Relaxed structures from a DFT study of interstitial O in Ga2O3 (C2/m)

They can include metastable forms, forms that only their symmetry keeps from distorting, and reference structures, such as a clean host or a free molecule. Many lattices were held, and may come from another functional. Learned potentials proposed many of the starting structures, and made any amorphous part.

A supercell with the defect (32 Ga and 49 O atoms, charge -2), relaxed in r2SCAN:
81
Lattice="-7.5171 -1.5199 5.6388 -6.1283 7.5996 -0.0022 -4.7395 -7.5996 -5.6432" pbc="T T T"
O -8.844 -3.07 -5.267
Ga -6.878 -6.072 -4.614
Ga -6.892 -3.083 -4.598
O -4.986 -6.1 -4.291
O -11.07 -1.426 -4.29
Ga -3.824 -4.68 -3.896
Ga -10.174 -2.984 -3.94
Ga -9.943 0.089 -3.87
O -7.285 -7.582 -3.473
O -7.308 -1.519 -3.472
O -7.283 -4.569 -3.435
O -8.742 1.533 -3.057
O -9.697 -6.098 -2.275
O -9.7 -3.071 -2.172
O -3.605 -1.454 -2.155
O -3.835 -4.293 -2.085
O -9.912 -0.246 -2.055
Ga -7.063 1.54 -1.904
Ga -6.721 -4.533 -1.682
Ga -12.975 -3.103 -1.696
Ga -6.954 -1.464 -1.661
Ga -12.846 -0.009 -1.741
O -11.879 1.524 -1.45
O -11.945 -4.595 -1.398
O -12.023 -1.598 -1.387
O -5.979 0.065 -1.385
O -5.95 3.006 -1.387
O -5.93 -2.93 -1.298
Ga -9.941 1.534 -1.308
Ga -9.993 -7.609 -1.086
Ga -10.013 -4.607 -1.078
Ga -4.032 0.065 -1.05
Ga -4.013 -2.902 -0.911
Ga -10.171 -1.609 -0.859
O -14.229 -0.007 -0.498
O -8.104 -4.56 -0.409
O -14.287 -3.129 -0.379
O -2.057 0.038 -0.37
O -8.244 1.542 -0.358
O -8.215 -1.53 -0.292
O -8.154 4.659 -0.347
O -10.118 -6.093 0.286
O -16.247 -1.541 0.308
O -10.183 -3.154 0.388
O -4.131 -1.411 0.386
O -4.124 1.538 0.352
O -10.181 3.208 0.422
O -10.31 -0.102 0.484
Ga -14.335 -1.577 0.935
Ga -14.323 1.545 0.917
Ga -8.351 3.066 1.016
Ga -8.247 6.13 1.026
Ga -8.304 -3.048 1.052
Ga -8.47 0.005 1.075
O -12.44 -1.726 1.212
O -12.416 1.666 1.181
O -12.488 -4.694 1.344
O -6.425 -3.014 1.426
O -6.51 0.032 1.38
O -6.449 3.094 1.368
Ga -5.493 1.547 1.614
Ga -11.513 -3.189 1.712
Ga -5.483 -1.462 1.67
Ga -11.802 -0.026 1.673
Ga -11.477 3.106 1.695
O -13.942 -0.011 1.98
O -8.689 -4.602 2.178
O -8.692 -1.553 2.246
O -8.713 1.553 2.224
O -8.664 4.605 2.182
O -11.186 0.026 3.421
O -11.077 6.054 3.415
O -11.108 3.031 3.481
Ga -8.213 -1.524 4.008
Ga -8.212 1.493 3.991
Ga -14.372 3.045 3.964
O -7.189 -0.014 4.257
O -13.349 4.549 4.258
Ga -11.535 1.509 4.609
Ga -11.455 4.549 4.624
O -9.571 1.491 5.27

A supercell with the defect (32 Ga and 49 O atoms, charge -2), relaxed in HSE06:
81
Lattice="-7.5171 -1.5199 5.6388 -6.1283 7.5996 -0.0022 -4.7395 -7.5996 -5.6432" pbc="T T T"
O -8.842 -3.074 -5.261
Ga -6.87 -6.073 -4.615
Ga -6.886 -3.084 -4.596
O -4.978 -6.098 -4.29
O -11.062 -1.434 -4.295
Ga -3.827 -4.676 -3.897
Ga -10.179 -2.992 -3.945
Ga -9.95 0.086 -3.877
O -7.253 -7.583 -3.473
O -7.289 -1.523 -3.469
O -7.257 -4.571 -3.435
O -8.754 1.532 -3.041
O -9.722 -6.097 -2.278
O -9.725 -3.079 -2.177
O -3.63 -1.452 -2.157
O -3.852 -4.29 -2.088
O -9.936 -0.25 -2.067
Ga -7.058 1.543 -1.904
Ga -6.712 -4.536 -1.681
Ga -12.965 -3.098 -1.689
Ga -6.944 -1.468 -1.661
Ga -12.836 -0.008 -1.738
O -11.953 -4.594 -1.392
O -12.028 -1.595 -1.366
O -5.989 0.066 -1.388
O -11.876 1.524 -1.442
O -5.959 3.01 -1.388
O -5.935 -2.934 -1.296
Ga -9.93 1.531 -1.344
Ga -9.992 -7.608 -1.091
Ga -10.017 -4.609 -1.079
Ga -4.037 0.064 -1.05
Ga -4.013 -2.903 -0.911
Ga -10.167 -1.609 -0.864
O -14.23 -0.003 -0.513
O -8.103 -4.567 -0.418
O -14.288 -3.126 -0.386
O -2.053 0.04 -0.376
O -8.259 1.547 -0.365
O -8.153 4.666 -0.356
O -8.213 -1.533 -0.304
O -10.115 -6.091 0.293
O -16.243 -1.543 0.315
O -10.181 -3.15 0.395
O -4.134 -1.409 0.388
O -4.126 1.537 0.357
O -10.178 3.238 0.449
O -10.3 -0.123 0.496
Ga -14.334 -1.576 0.939
Ga -14.318 1.548 0.913
Ga -8.354 3.067 1.022
Ga -8.239 6.128 1.025
Ga -8.303 -3.043 1.053
Ga -8.468 0.005 1.076
O -12.445 -1.716 1.229
O -12.411 1.656 1.193
O -12.48 -4.684 1.342
O -6.424 -3.013 1.422
O -6.504 0.03 1.374
O -6.447 3.088 1.36
Ga -5.499 1.545 1.61
Ga -11.519 -3.18 1.709
Ga -5.488 -1.465 1.665
Ga -11.789 -0.027 1.671
Ga -11.488 3.106 1.694
O -13.967 -0.005 1.972
O -8.666 -4.596 2.178
O -8.669 -1.55 2.249
O -8.694 1.549 2.227
O -8.63 4.609 2.188
O -11.21 0.025 3.425
O -11.102 6.056 3.412
O -11.132 3.032 3.481
Ga -8.206 -1.522 4.01
Ga -8.207 1.493 3.994
Ga -14.368 3.049 3.964
O -7.194 -0.012 4.264
O -13.353 4.552 4.262
Ga -11.539 1.51 4.61
Ga -11.457 4.55 4.624
O -9.569 1.49 5.265

A supercell with the defect (32 Ga and 49 O atoms, charge -2), relaxed in PBEsol:
81
Lattice="-7.5171 -1.5199 5.6388 -6.1283 7.5996 -0.0022 -4.7395 -7.5996 -5.6432" pbc="T T T"
O -8.842 -3.07 -5.267
Ga -6.872 -6.072 -4.611
Ga -6.887 -3.083 -4.593
O -4.981 -6.1 -4.293
O -11.067 -1.427 -4.292
Ga -3.822 -4.681 -3.89
Ga -10.173 -2.985 -3.94
Ga -9.943 0.09 -3.868
O -7.293 -7.583 -3.477
O -7.31 -1.518 -3.472
O -7.286 -4.57 -3.434
O -8.736 1.539 -3.061
O -9.691 -6.098 -2.275
O -9.692 -3.07 -2.174
O -3.599 -1.457 -2.157
O -3.859 -4.308 -2.076
O -9.899 -0.243 -2.055
Ga -7.063 1.542 -1.902
Ga -6.714 -4.533 -1.683
Ga -12.973 -3.102 -1.698
Ga -6.954 -1.463 -1.661
Ga -12.855 -0.011 -1.744
O -11.946 -4.592 -1.399
O -12.021 -1.595 -1.397
O -5.98 0.066 -1.386
O -11.888 1.516 -1.448
O -5.951 3.008 -1.388
O -5.935 -2.929 -1.294
Ga -9.95 1.526 -1.283
Ga -9.996 -7.609 -1.088
Ga -10.011 -4.606 -1.083
Ga -4.033 0.064 -1.056
Ga -4.013 -2.905 -0.914
Ga -10.171 -1.608 -0.863
O -14.232 -0.009 -0.497
O -8.101 -4.558 -0.408
O -14.284 -3.127 -0.378
O -2.057 0.037 -0.372
O -8.239 1.543 -0.353
O -8.214 -1.527 -0.29
O -8.154 4.655 -0.348
O -10.119 -6.089 0.284
O -16.247 -1.543 0.308
O -10.182 -3.15 0.386
O -4.131 -1.413 0.383
O -4.123 1.538 0.35
O -10.18 3.199 0.424
O -10.308 -0.081 0.471
Ga -14.332 -1.576 0.938
Ga -14.325 1.547 0.919
Ga -8.348 3.066 1.02
Ga -8.243 6.128 1.027
Ga -8.302 -3.046 1.053
Ga -8.466 0.007 1.078
O -12.43 -1.719 1.203
O -12.415 1.67 1.182
O -12.482 -4.692 1.345
O -6.423 -3.012 1.431
O -6.505 0.033 1.381
O -6.445 3.094 1.369
Ga -5.491 1.547 1.615
Ga -11.515 -3.186 1.711
Ga -5.481 -1.461 1.671
Ga -11.796 -0.02 1.673
Ga -11.477 3.109 1.699
O -13.935 -0.01 1.98
O -8.7 -4.599 2.178
O -8.701 -1.549 2.243
O -8.715 1.553 2.226
O -8.671 4.605 2.18
O -11.178 0.026 3.42
O -11.071 6.055 3.416
O -11.1 3.032 3.484
Ga -8.214 -1.523 4.004
Ga -8.209 1.494 3.992
Ga -14.37 3.046 3.961
O -7.192 -0.014 4.256
O -13.352 4.551 4.255
Ga -11.534 1.509 4.608
Ga -11.456 4.55 4.624
O -9.568 1.491 5.272

A supercell with the defect (32 Ga and 49 O atoms, charge -2), relaxed in RPBE:
81
Lattice="-7.5171 -1.5199 5.6388 -6.1283 7.5996 -0.0022 -4.7395 -7.5996 -5.6432" pbc="T T T"
O -8.848 -3.067 -5.284
Ga -6.889 -6.071 -4.605
Ga -6.888 -3.08 -4.589
O -5.001 -6.102 -4.289
O -11.074 -1.402 -4.265
Ga -3.803 -4.709 -3.865
Ga -10.155 -2.959 -3.945
Ga -9.923 0.118 -3.847
O -7.378 -7.586 -3.48
O -7.343 -1.51 -3.46
O -7.36 -4.563 -3.437
O -8.587 1.537 -3.281
O -9.634 -6.094 -2.28
O -9.628 -3.038 -2.186
O -3.554 -1.479 -2.177
O -9.796 -0.141 -2.019
O -9.875 3.185 -2.036
Ga -7.113 1.531 -1.911
Ga -12.919 -0.013 -1.752
Ga -6.773 -4.532 -1.691
Ga -12.977 -3.084 -1.698
Ga -6.941 -1.468 -1.653
O -11.991 -1.569 -1.477
O -11.944 1.515 -1.486
O -11.937 -4.574 -1.403
O -5.971 0.062 -1.371
O -5.949 2.995 -1.381
O -5.911 -2.954 -1.328
Ga -10.009 -7.609 -1.085
Ga -10.003 -4.59 -1.097
Ga -4.025 0.051 -1.074
Ga -3.991 -2.938 -0.952
Ga -10.071 1.519 -1.009
Ga -10.146 -1.58 -0.903
O -14.249 -0.018 -0.453
O -8.112 -4.543 -0.385
O -14.267 -3.128 -0.365
O -2.057 0.027 -0.366
O -8.198 -1.517 -0.274
O -8.207 1.54 -0.325
O -8.147 4.642 -0.328
O -10.154 -6.06 0.25
O -16.275 -1.571 0.28
O -4.126 1.533 0.334
O -10.189 -3.123 0.36
O -4.136 -1.443 0.356
O -10.194 3.132 0.416
O -10.317 0.002 0.452
Ga -14.351 -1.559 0.969
Ga -14.367 1.52 0.961
Ga -8.331 3.065 1.039
Ga -8.255 6.128 1.036
Ga -8.317 -3.052 1.058
O -12.408 -1.733 1.131
Ga -8.44 0.009 1.096
O -12.427 1.694 1.136
O -12.486 -4.717 1.397
O -6.432 -2.999 1.438
O -6.493 0.036 1.408
O -6.435 3.11 1.402
Ga -5.471 1.557 1.619
Ga -11.511 -3.194 1.693
Ga -5.454 -1.458 1.673
Ga -11.814 -0.015 1.685
Ga -11.494 3.113 1.712
O -13.805 -0.021 2.031
O -8.762 -4.609 2.192
O -8.761 -1.547 2.243
O -8.736 1.556 2.242
O -8.735 4.6 2.186
O -11.11 0.019 3.405
O -11.013 6.056 3.409
O -11.056 3.026 3.478
Ga -8.227 -1.528 3.998
Ga -8.207 1.504 4.003
Ga -14.376 3.031 3.966
O -7.192 -0.019 4.239
O -13.352 4.544 4.232
Ga -11.531 1.5 4.597
Ga -11.448 4.547 4.617
O -9.561 1.496 5.281
